Relaxed structures: P4/mmm BaNb7O9(001) on P63/mmc Ru(10-10)

2 cells of BaNb7O9(001) on 3 of Ru(10-10), with [100] along [0001]; the film is strained by +1.8% and −3.4% in the plane and +0.7% along its normal. The learned potential PET-MAD placed the film on the substrate, for up to three pairs of terminations. DFT then relaxed up to 6 Å on each side of the interface, with the rest of the substrate held and the rest of the film rigid, and the same atoms of each slab alone.

The interface (2 Ba, 14 Nb, 18 O and 30 Ru atoms), relaxed in r2SCAN+rVV10:
64
Lattice="0 4.2669 0 -8.0975 0 0 0 0 35.84" pbc="T T F"
Ru -8.097 3.196 6.672
Ru -5.397 3.196 6.672
Ru -2.698 3.196 6.672
Ru -6.746 1.063 7.334
Ru -4.047 1.063 7.334
Ru -1.348 1.063 7.334
Ru -6.749 3.199 8.857
Ru -4.05 3.199 8.857
Ru -1.35 3.199 8.857
Ru -5.399 1.065 9.627
Ru -2.699 1.065 9.627
Ru 0 1.065 9.627
Ru -5.399 3.2 11.212
Ru -2.7 3.2 11.212
Ru -0.001 3.2 11.212
Ru -6.748 1.066 11.976
Ru -4.049 1.066 11.961
Ru -1.351 1.066 11.977
Ru -6.761 3.2 13.548
Ru -4.049 3.2 13.508
Ru -1.339 3.2 13.549
Ru -5.409 1.067 14.325
Ru -2.69 1.067 14.327
Ru 0 1.067 14.377
Ru -5.375 3.2 15.8
Ru -2.723 3.199 15.802
Ru -0.001 3.201 15.873
Ru -6.732 1.067 16.614
Ru -4.051 1.066 16.573
Ru -1.366 1.066 16.615
Nb -6.084 3.206 18.317
Nb -2.001 3.206 18.318
O -6.154 1.072 18.739
O -1.931 1.072 18.74
O -4.043 3.204 18.822
O -8.091 3.205 18.894
O -8.091 1.072 20.828
Nb -6.068 1.07 20.793
O -4.042 1.072 20.763
Nb -2.015 1.07 20.793
Nb -8.09 3.205 20.841
Nb -4.041 3.205 20.795
Nb -6.064 3.206 22.843
Nb -2.02 3.206 22.843
O -6.063 1.073 22.94
O -2.022 1.073 22.94
O -8.091 3.205 22.994
O -4.042 3.206 22.973
O -8.093 1.074 25.01
O -4.044 1.074 25.01
Nb -6.067 1.064 25.098
Nb -2.018 1.064 25.098
Nb -8.088 3.207 25.094
Nb -4.039 3.207 25.094
Nb -6.068 3.212 27.104
Nb -2.019 3.212 27.104
O -6.067 1.076 27.207
O -2.018 1.076 27.207
O -8.092 3.212 27.212
O -4.043 3.212 27.212
Ba -8.089 1.078 29.071
Ba -4.041 1.078 29.071
O -6.072 3.212 29.165
O -2.024 3.212 29.165

The strained slab of P4/mmm BaNb7O9(001) alone (2 Ba, 14 Nb and 18 O atoms), relaxed in r2SCAN+rVV10:
34
Lattice="0 4.2669 0 -8.0975 0 0 0 0 24" pbc="T T F"
O -6.06 1.066 6.835
O -2.012 1.066 6.835
O -8.085 3.199 6.811
O -4.037 3.199 6.811
Nb -6.061 3.2 6.925
Nb -2.012 3.2 6.925
Nb -6.061 1.064 8.846
Nb -2.012 1.064 8.846
Nb -8.085 3.199 8.875
Nb -4.036 3.199 8.875
O -8.085 1.065 9.001
O -4.036 1.065 9.001
O -6.062 1.067 11.037
O -2.013 1.067 11.037
O -8.085 3.197 11.027
Nb -6.061 3.202 11.038
O -4.037 3.197 11.027
Nb -2.012 3.202 11.038
O -8.088 1.07 13.075
O -4.039 1.07 13.075
Nb -6.062 1.06 13.162
Nb -2.013 1.06 13.162
Nb -8.083 3.203 13.159
Nb -4.035 3.203 13.159
Nb -6.063 3.207 15.168
Nb -2.014 3.207 15.168
O -6.062 1.072 15.271
O -2.013 1.072 15.271
O -8.087 3.208 15.276
O -4.039 3.208 15.276
Ba -8.085 1.073 17.135
Ba -4.036 1.073 17.135
O -6.068 3.208 17.229
O -2.019 3.208 17.229

The interface (2 Ba, 14 Nb, 18 O and 30 Ru atoms), relaxed in r2SCAN+rVV10:
64
Lattice="0 4.2669 0 -8.0975 0 0 0 0 35.84" pbc="T T F"
Ru -8.097 3.196 6.6
Ru -5.397 3.196 6.6
Ru -2.698 3.196 6.6
Ru -6.746 1.063 7.262
Ru -4.047 1.063 7.262
Ru -1.348 1.063 7.262
Ru -6.749 3.199 8.786
Ru -4.05 3.199 8.786
Ru -1.35 3.199 8.786
Ru -5.399 1.065 9.555
Ru -2.699 1.065 9.555
Ru 0 1.065 9.555
Ru -5.399 3.2 11.14
Ru -2.7 3.2 11.14
Ru -0.001 3.2 11.14
Ru -6.748 1.066 11.887
Ru -4.047 1.066 11.895
Ru -1.352 1.066 11.896
Ru -6.748 3.199 13.463
Ru -4.031 3.199 13.465
Ru -1.369 3.199 13.465
Ru -5.379 1.066 14.238
Ru -0.021 1.066 14.237
Ru -2.7 1.066 14.296
Ru -5.368 3.199 15.743
Ru -2.7 3.199 15.749
Ru -0.03 3.199 15.743
Ru -6.749 1.065 16.377
Ru -4.142 1.066 16.619
Ru -1.256 1.066 16.617
O -4.626 1.065 18.711
O -0.755 1.065 18.71
Ba -6.739 3.197 18.843
Ba -2.69 3.198 18.906
O -6.739 1.062 20.747
Nb -4.711 1.065 20.827
O -2.69 1.062 20.79
Nb -0.669 1.065 20.826
O -4.72 3.197 20.776
O -0.66 3.197 20.776
Nb -6.739 1.064 22.86
Nb -2.69 1.064 22.871
O -6.739 3.197 22.907
Nb -4.715 3.193 22.858
O -2.69 3.197 22.909
Nb -0.665 3.193 22.858
O -6.739 1.062 24.996
Nb -4.713 1.067 24.955
O -2.69 1.062 24.996
Nb -0.665 1.067 24.955
O -4.715 3.201 24.985
O -0.666 3.201 24.985
O -6.738 3.199 27.012
O -2.69 3.199 27.012
Nb -6.738 1.065 27.176
Nb -2.689 1.065 27.176
Nb -4.713 3.181 27.2
Nb -0.665 3.181 27.2
Nb -4.713 1.073 29.095
Nb -0.664 1.073 29.095
O -6.739 1.061 29.243
O -2.691 1.061 29.243
O -4.717 3.197 29.211
O -0.668 3.197 29.211

The strained slab of P4/mmm BaNb7O9(001) alone (2 Ba, 14 Nb and 18 O atoms), relaxed in r2SCAN+rVV10:
34
Lattice="0 4.2669 0 -8.0975 0 0 0 0 24" pbc="T T F"
O -4.712 1.062 6.75
O -0.663 1.062 6.75
Ba -6.736 3.191 6.865
Ba -2.687 3.19 6.865
O -6.736 1.058 8.742
O -2.687 1.058 8.742
O -4.711 3.193 8.736
O -0.663 3.193 8.736
Nb -4.712 1.06 8.82
Nb -0.663 1.06 8.82
Nb -6.736 1.059 10.86
Nb -2.687 1.059 10.86
O -6.736 3.193 10.895
Nb -4.712 3.19 10.851
O -2.687 3.193 10.895
Nb -0.663 3.19 10.851
Nb -4.711 1.062 12.943
Nb -0.662 1.062 12.943
O -6.736 1.058 12.984
O -2.688 1.058 12.984
O -4.712 3.197 12.973
O -0.664 3.197 12.973
O -6.736 3.194 15
O -2.687 3.194 15
Nb -6.735 1.061 15.164
Nb -2.686 1.061 15.164
Nb -4.711 3.177 15.188
Nb -0.662 3.177 15.188
Nb -4.71 1.069 17.083
Nb -0.661 1.069 17.083
O -6.737 1.057 17.231
O -2.688 1.057 17.231
O -4.714 3.193 17.199
O -0.665 3.193 17.199
